Computed properties of Zr2AuC (P63/mmc)

Zr2AuC was modelled from Nb2AuC (P63/mmc; itself a constructed crystal) by replacing Nb by Zr.

r2SCAN: meta-GGA DFT (our DFT code), gave the structure
HSE06: hybrid DFT (our DFT code), relaxed for itself

Computing times, on virtual CPUs of a shared AMD EPYC server
Method | k-points | One run
r2SCAN (our DFT code) | 14×14×3 | 43 s on 1 CPU
TM (VASP) | 14×14×3 | not given
r2SCAN+SOC (our DFT code) | 14×14×3 | 83 s on 1 CPU
HSE06 (our DFT code) | 11×11×3 | 25 s on 8 CPUs
HISS (our DFT code) | 11×11×3 | 28 s on 8 CPUs
One run is the wall time to compute the 8-atom cell from scratch, at fixed geometry with those k-points, plus any analysis of its bands, orbitals and charges, which differs between methods.

The formation energy's elemental references include diamond-cubic C. The resistivity is only the part that phonons cause in a perfect, ordered crystal, by the Boltzmann equation with harmonic phonons and no thermal expansion. In tests, half of 74 compounds measured 1.1 to 2 times r2SCAN's value, or 1.2 to 2.1 times PBEsol's, in part from their defects. A quarter measured more, carbides often several times as much, and a few about a third less than was computed. Spin-orbit coupling is left out, and can matter with Au: in tests with Ta, W, Re, Ir and Pt, leaving it out put the resistivity 4 to 36% low. With a mean free path under about 3 nm a real metal's resistivity begins to saturate. That is left out, and may be why PBEsol puts titanium's and vanadium's about 25% high. Vanadium's is 60% high in r2SCAN, which makes its coupling too strong. The mean over directions is the inverse of the mean conductivity, and is near a polycrystal's value. HSE06 tends to make a metal's bands too wide and its moments too large, so a GGA is often nearer to measurement.

The crystal is hexagonal (P63/mmc). Its primitive cell in extended XYZ format, in Å:
8
Lattice="3.3471 0 0 -1.6736 2.8987 0 0 0 14.0147" pbc="T T T"
C 0 0 0
C 0 0 7.007
Zr 0 1.932 8.298
Zr 1.674 0.966 5.717
Zr 1.674 0.966 1.29
Zr 0 1.932 12.724
Au 0 1.932 3.504
Au 1.674 0.966 10.511

At 0 K, r2SCAN finds no imaginary vibration in a supercell of 400 atoms.

Property | r2SCAN | HSE06
Formation energy (eV/atom) | −0.793 | −0.749
Volume per atom (Å³) | 17.00 | 16.88
Resistivity from phonons at 300 K (mean over directions), in μΩ cm | 59.7 | n/a

It has no band gap in r2SCAN, and the states at the Fermi level are mainly Zr d. It has none in HSE06 or HISS either.